Relaxed structures: R-3m LiCoO2(10-14) on I-4 ZnIn2Te4(100)

5 cells of LiCoO2(10-14) on 1 of ZnIn2Te4(100), with [3-2-1-1] along [010]; the film is strained by −1.3% and −2.4% in the plane and +1.6% along its normal. The learned potential PET-MAD placed the film on the substrate, for up to three pairs of terminations. DFT then relaxed up to 6 Å on each side of the interface, with the rest of the substrate held and the rest of the film rigid, and the same atoms of each slab alone.

The interface (45 Co, 16 In, 45 Li, 90 O, 32 Te and 8 Zn atoms), relaxed in r2SCAN+rVV10:
236
Lattice="6.1529 0 0 0 12.3832 0 0 0 57.6" pbc="T T F"
Te 4.676 10.902 6.805
Te 1.627 7.568 6.871
In 0.036 9.179 8.375
Zn 2.68 6.663 8.964
In 3.502 11.873 9.018
Te 1.449 4.566 9.953
Te 4.843 1.67 10.083
Te 4.487 7.923 10.314
Te 1.483 10.669 10.41
Zn 0.001 0.03 11.747
In 3.058 3.113 11.742
In 6.142 6.186 11.746
Te 4.524 10.746 13.048
Te 1.766 7.829 13.185
Te 1.31 1.637 13.367
Te 4.705 4.555 13.504
In 3.076 0 14.814
Zn 3.076 6.192 14.814
In 0 9.287 14.814
Te 1.447 4.555 16.124
Te 4.843 1.637 16.262
Te 4.387 7.829 16.443
Te 1.629 10.746 16.58
Zn 0 0 17.891
In 3.076 3.096 17.891
In 0 6.192 17.891
Te 4.524 10.746 19.201
Te 1.766 7.829 19.338
Te 1.31 1.637 19.52
Te 4.705 4.555 19.657
In 3.076 0 20.967
Zn 3.076 6.192 20.967
In 0 9.287 20.967
Te 1.447 4.555 22.277
Te 4.843 1.637 22.414
Te 4.387 7.829 22.596
Te 1.629 10.746 22.733
Zn 0 0 24.044
In 3.076 3.096 24.044
In 0 6.192 24.044
Te 4.524 10.746 25.354
Te 1.766 7.829 25.491
Te 1.31 1.637 25.673
Te 4.705 4.555 25.81
Zn 3.094 6.239 27.108
In 0.003 9.29 27.113
In 3.05 12.347 27.112
Te 1.695 4.431 28.447
Te 4.651 1.746 28.54
Te 4.397 7.861 28.788
Te 1.59 10.738 28.916
In 5.762 5.615 29.701
Zn 0.264 0.442 29.823
In 3.031 2.958 30.603
Te 1.451 1.139 31.948
Te 4.647 4.764 32.022
O 5.003 8.551 34.44
Li 4.457 0.545 34.514
Co 0.829 1.809 34.518
O 1.313 3.617 34.462
Co 5.734 4.28 34.527
Li 1.966 5.495 34.504
O 0.08 6.093 34.465
Li 0.757 7.973 34.5
Li 5.686 10.449 34.496
O 3.785 11.029 34.451
O 2.588 1.136 34.586
O 5.178 2.455 34.622
Li 3.199 2.997 34.619
Co 4.51 6.771 34.575
O 2.714 7.419 34.629
Co 3.291 9.246 34.573
O 1.493 9.898 34.618
Co 2.074 11.724 34.579
O 0.266 12.361 34.644
O 3.92 4.938 34.678
O 0.736 1.776 36.408
O 5.663 4.246 36.403
O 4.422 6.728 36.422
O 3.192 9.196 36.413
O 1.968 11.663 36.424
Li 2.681 1.209 36.54
Co 5.131 2.435 36.533
Li 1.444 3.682 36.489
Li 0.225 6.154 36.493
Co 2.66 7.387 36.544
Li 5.148 8.637 36.502
Co 1.432 9.863 36.539
Li 3.923 11.121 36.499
Co 0.21 12.344 36.544
Co 3.899 4.915 36.56
O 4.598 0.622 36.669
O 3.361 3.107 36.674
O 2.13 5.575 36.674
O 0.892 8.049 36.662
O 5.819 10.528 36.664
O 5.08 2.41 38.467
O 3.848 4.887 38.484
O 2.614 7.363 38.469
O 1.385 9.836 38.464
O 0.158 12.314 38.472
Co 4.535 0.592 38.571
Li 0.836 1.832 38.587
Co 3.304 3.069 38.575
Li 5.761 4.302 38.595
Co 2.07 5.544 38.575
Li 4.528 6.781 38.607
Co 0.837 8.02 38.57
Li 3.297 9.258 38.604
Co 5.762 10.498 38.571
Li 2.067 11.734 38.604
O 2.758 1.251 38.674
O 1.527 3.729 38.678
O 0.293 6.204 38.675
O 5.215 8.681 38.675
O 3.987 11.158 38.675
O 4.475 0.558 40.488
O 3.245 3.035 40.488
O 2.014 5.511 40.488
O 0.784 7.988 40.488
O 5.706 10.464 40.488
Co 2.7 1.221 40.59
Li 5.163 2.457 40.593
Co 1.47 3.698 40.59
Li 3.932 4.934 40.593
Co 0.239 6.175 40.59
Li 2.701 7.41 40.593
Co 5.162 8.651 40.59
Li 1.471 9.887 40.593
Co 3.931 11.128 40.59
Li 0.24 12.364 40.593
O 0.925 1.884 40.693
O 5.848 4.361 40.693
O 4.617 6.837 40.693
O 3.386 9.314 40.693
O 2.156 11.79 40.693
O 2.645 1.185 42.507
O 1.414 3.661 42.507
O 0.184 6.138 42.507
O 5.106 8.615 42.507
O 3.875 11.091 42.507
Li 4.562 0.607 42.612
Co 0.87 1.848 42.61
Li 3.332 3.084 42.612
Co 5.792 4.325 42.61
Li 2.101 5.561 42.612
Co 4.561 6.801 42.61
Li 0.871 8.037 42.612
Co 3.331 9.278 42.61
Li 5.793 10.514 42.612
Co 2.1 11.755 42.61
O 0.325 0.034 42.712
O 5.247 2.511 42.712
O 4.017 4.987 42.712
O 2.786 7.464 42.712
O 1.556 9.941 42.712
O 0.814 1.812 44.527
O 5.736 4.288 44.527
O 4.506 6.765 44.527
O 3.275 9.242 44.527
O 2.045 11.718 44.527
Li 2.732 1.234 44.632
Co 5.192 2.475 44.629
Li 1.501 3.711 44.632
Co 3.961 4.952 44.629
Li 0.271 6.187 44.632
Co 2.731 7.428 44.629
Li 5.193 8.664 44.632
Co 1.5 9.905 44.629
Li 3.962 11.141 44.632
Co 0.27 12.382 44.629
O 4.647 0.661 44.731
O 3.417 3.138 44.731
O 2.186 5.614 44.731
O 0.956 8.091 44.731
O 5.878 10.567 44.731
O 5.136 2.438 46.546
O 3.906 4.915 46.546
O 2.675 7.392 46.546
O 1.445 9.868 46.546
O 0.214 12.345 46.546
Co 4.592 0.625 46.649
Co 3.361 3.102 46.649
Co 2.131 5.579 46.649
Co 0.9 8.055 46.649
Co 5.822 10.532 46.649
Li 0.901 1.861 46.651
Li 5.823 4.338 46.651
Li 4.593 6.814 46.651
Li 3.362 9.291 46.651
Li 2.132 11.767 46.651
O 2.817 1.288 46.751
O 1.586 3.764 46.751
O 0.355 6.241 46.751
O 5.278 8.718 46.751
O 4.047 11.194 46.751
O 4.539 0.596 48.558
O 3.309 3.072 48.558
O 2.078 5.549 48.558
O 0.848 8.025 48.558
O 5.77 10.502 48.558
Li 0.273 0 48.736
Co 2.775 1.262 48.682
Li 5.195 2.477 48.736
Co 1.545 3.739 48.682
Li 3.964 4.954 48.736
Co 0.314 6.216 48.682
Li 2.734 7.43 48.736
Co 5.236 8.692 48.682
Li 1.503 9.907 48.736
Co 4.006 11.169 48.682
O 1.012 1.928 48.819
O 5.934 4.405 48.819
O 4.703 6.882 48.819
O 3.473 9.358 48.819
O 2.242 11.835 48.819
O 2.722 1.232 50.608
Co 0.923 1.882 50.648
O 1.491 3.709 50.608
Co 5.846 4.358 50.648
O 0.261 6.186 50.608
Co 4.615 6.835 50.648
O 5.183 8.662 50.608
Co 3.384 9.311 50.648
O 3.952 11.139 50.608
Co 2.154 11.788 50.648
O 0.433 0.092 50.781
Li 4.682 0.67 50.79
O 5.355 2.569 50.781
Li 3.451 3.147 50.79
O 4.125 5.045 50.781
Li 2.221 5.623 50.79
O 2.894 7.522 50.781
Li 0.99 8.1 50.79
O 1.663 9.999 50.781
Li 5.913 10.577 50.79

The strained slab of R-3m LiCoO2(10-14) alone (45 Co, 45 Li and 90 O atoms), relaxed in r2SCAN+rVV10:
180
Lattice="6.1529 0 0 0 12.3832 0 0 0 30.24" pbc="T T F"
Li 4.465 0.548 6.991
O 2.559 1.133 6.962
Li 3.234 3.025 6.991
O 1.329 3.609 6.962
Li 2.004 5.502 6.99
O 0.098 6.086 6.961
Li 0.773 7.978 6.99
O 5.021 8.562 6.961
Li 5.695 10.455 6.99
O 3.79 11.039 6.962
Co 0.844 1.823 7.089
O 5.196 2.471 7.138
Co 5.766 4.3 7.089
O 3.966 4.947 7.138
Co 4.536 6.776 7.089
O 2.735 7.424 7.138
Co 3.305 9.253 7.089
O 1.505 9.9 7.138
Co 2.075 11.729 7.089
O 0.274 12.377 7.138
O 0.745 1.771 8.928
O 5.667 4.247 8.928
O 4.437 6.724 8.928
O 3.206 9.201 8.928
O 1.976 11.677 8.928
Li 2.704 1.215 9.002
Li 1.473 3.692 9.002
Li 0.243 6.168 9.001
Li 5.165 8.645 9.002
Li 3.934 11.121 9.002
Co 5.136 2.438 9.052
Co 3.906 4.914 9.052
Co 2.675 7.391 9.052
Co 1.445 9.868 9.052
Co 0.214 12.344 9.052
O 4.6 0.625 9.174
O 3.369 3.102 9.174
O 2.139 5.578 9.174
O 0.908 8.055 9.174
O 5.83 10.531 9.174
O 5.09 2.412 10.977
O 3.859 4.888 10.977
O 2.628 7.365 10.977
O 1.398 9.842 10.977
O 0.167 12.318 10.977
Co 4.544 0.595 11.081
Li 0.85 1.832 11.111
Co 3.313 3.071 11.081
Li 5.772 4.309 11.11
Co 2.083 5.548 11.081
Li 4.542 6.786 11.111
Co 0.852 8.024 11.081
Li 3.311 9.262 11.111
Co 5.775 10.501 11.081
Li 2.08 11.739 11.111
O 2.769 1.255 11.185
O 1.538 3.732 11.185
O 0.308 6.208 11.185
O 5.23 8.685 11.185
O 4 11.162 11.185
O 4.491 0.563 12.998
O 3.261 3.04 12.998
O 2.03 5.517 12.998
O 0.8 7.993 12.998
O 5.722 10.47 12.998
Co 2.716 1.227 13.1
Li 5.178 2.462 13.102
Co 1.486 3.703 13.1
Li 3.948 4.939 13.102
Co 0.255 6.18 13.1
Li 2.717 7.416 13.102
Co 5.177 8.657 13.1
Li 1.487 9.892 13.102
Co 3.947 11.133 13.1
Li 0.256 12.369 13.102
O 0.941 1.889 13.202
O 5.863 4.366 13.202
O 4.633 6.843 13.202
O 3.402 9.319 13.202
O 2.172 11.796 13.202
O 2.661 1.19 15.017
O 1.43 3.667 15.017
O 0.2 6.144 15.017
O 5.122 8.62 15.017
O 3.891 11.097 15.017
Li 4.578 0.613 15.122
Co 0.886 1.854 15.12
Li 3.348 3.089 15.122
Co 5.808 4.33 15.12
Li 2.117 5.566 15.122
Co 4.577 6.807 15.12
Li 0.887 8.043 15.122
Co 3.347 9.284 15.12
Li 5.809 10.519 15.122
Co 2.116 11.76 15.12
O 0.341 0.04 15.222
O 5.263 2.516 15.222
O 4.033 4.993 15.222
O 2.802 7.469 15.222
O 1.572 9.946 15.222
O 0.83 1.817 17.037
O 5.752 4.294 17.037
O 4.522 6.77 17.037
O 3.291 9.247 17.037
O 2.061 11.723 17.037
Co 0.285 0.004 17.139
Li 2.748 1.239 17.142
Co 5.208 2.48 17.139
Li 1.517 3.716 17.142
Co 3.977 4.957 17.139
Li 0.286 6.193 17.142
Co 2.747 7.434 17.139
Li 5.209 8.669 17.142
Co 1.516 9.91 17.139
Li 3.978 11.146 17.142
O 4.663 0.666 17.241
O 3.433 3.143 17.241
O 2.202 5.62 17.241
O 0.972 8.096 17.241
O 5.894 10.573 17.241
O 5.152 2.444 19.056
O 3.922 4.92 19.056
O 2.691 7.397 19.056
O 1.46 9.874 19.056
O 0.23 12.35 19.056
Co 4.608 0.631 19.159
Li 0.917 1.866 19.161
Co 3.377 3.107 19.159
Li 5.839 4.343 19.161
Co 2.147 5.584 19.159
Li 4.609 6.819 19.161
Co 0.916 8.06 19.159
Li 3.378 9.296 19.161
Co 5.838 10.537 19.159
Li 2.148 11.773 19.161
O 2.832 1.293 19.261
O 1.602 3.77 19.261
O 0.371 6.246 19.261
O 5.294 8.723 19.261
O 4.063 11.2 19.261
O 4.555 0.601 21.068
O 3.325 3.078 21.068
O 2.094 5.554 21.068
O 0.864 8.031 21.068
O 5.786 10.508 21.068
Li 0.289 0.006 21.246
Co 2.791 1.268 21.192
Li 5.211 2.482 21.246
Co 1.56 3.745 21.192
Li 3.98 4.959 21.246
Co 0.33 6.221 21.192
Li 2.75 7.436 21.246
Co 5.252 8.698 21.192
Li 1.519 9.912 21.246
Co 4.022 11.175 21.192
O 1.027 1.934 21.329
O 5.95 4.41 21.329
O 4.719 6.887 21.329
O 3.489 9.364 21.329
O 2.258 11.84 21.329
O 2.738 1.238 23.118
O 1.507 3.715 23.118
O 0.277 6.191 23.118
O 5.199 8.668 23.118
O 3.968 11.144 23.118
Co 0.939 1.887 23.158
Co 5.861 4.364 23.158
Co 4.631 6.84 23.158
Co 3.4 9.317 23.158
Co 2.17 11.793 23.158
O 0.449 0.098 23.291
Li 4.698 0.676 23.3
O 5.371 2.574 23.291
Li 3.467 3.152 23.3
O 4.14 5.051 23.291
Li 2.237 5.629 23.3
O 2.91 7.527 23.291
Li 1.006 8.105 23.3
O 1.679 10.004 23.291
Li 5.928 10.582 23.3
